Relaxed structures from a DFT study of InCl3 adsorbed on a free monolayer of MoS2

They can include metastable forms and reference structures, such as a clean host or a free molecule. Learned potentials proposed many of the starting structures, and made any amorphous part.

A slab (Cl3InMo16S32), relaxed in r2SCAN+rVV10 with the first atom held:
52
Lattice="12.6927 0 0 -6.3464 10.9922 0 0 0 24" pbc="T T F"
S 1.587 0.916 5
S 4.755 0.917 4.971
S 7.933 0.912 4.962
S 11.111 0.917 4.97
S 0.002 3.659 4.97
S 3.172 3.659 4.971
S 6.346 3.663 4.958
S 9.52 3.663 4.958
S -1.583 6.413 4.962
S 1.587 6.409 4.971
S 4.756 6.413 4.962
S 7.933 6.412 4.957
S -3.176 9.163 4.97
S -0.002 9.161 4.971
S 3.175 9.161 4.971
S 6.35 9.163 4.97
Mo -0.014 1.84 6.539
Mo 3.188 1.84 6.54
Mo 6.349 1.833 6.516
Mo 9.517 1.833 6.516
Mo -1.589 4.581 6.516
Mo 1.587 4.577 6.529
Mo 4.762 4.581 6.516
Mo 7.933 4.58 6.513
Mo -3.173 7.325 6.515
Mo 0 7.327 6.524
Mo 3.174 7.327 6.524
Mo 6.346 7.325 6.515
Mo -4.76 10.059 6.539
Mo -1.588 10.077 6.528
Mo 1.587 10.076 6.524
Mo 4.762 10.077 6.528
S 1.586 0.915 8.084
S 4.779 0.919 8.082
S 7.933 0.919 8.075
S 11.087 0.919 8.081
S -0.013 3.678 8.082
S 3.186 3.678 8.082
S 6.35 3.666 8.071
S 9.516 3.666 8.071
S -1.59 6.41 8.075
S 1.587 6.412 8.083
S 4.763 6.41 8.075
S 7.933 6.407 8.071
S -3.167 9.141 8.081
S 6.34 9.141 8.081
S 0.001 9.159 8.082
S 3.173 9.159 8.082
In 1.582 0.908 10.842
Cl 1.587 3.201 11.23
Cl -2.782 10.746 11.23
Cl 5.939 10.758 11.229
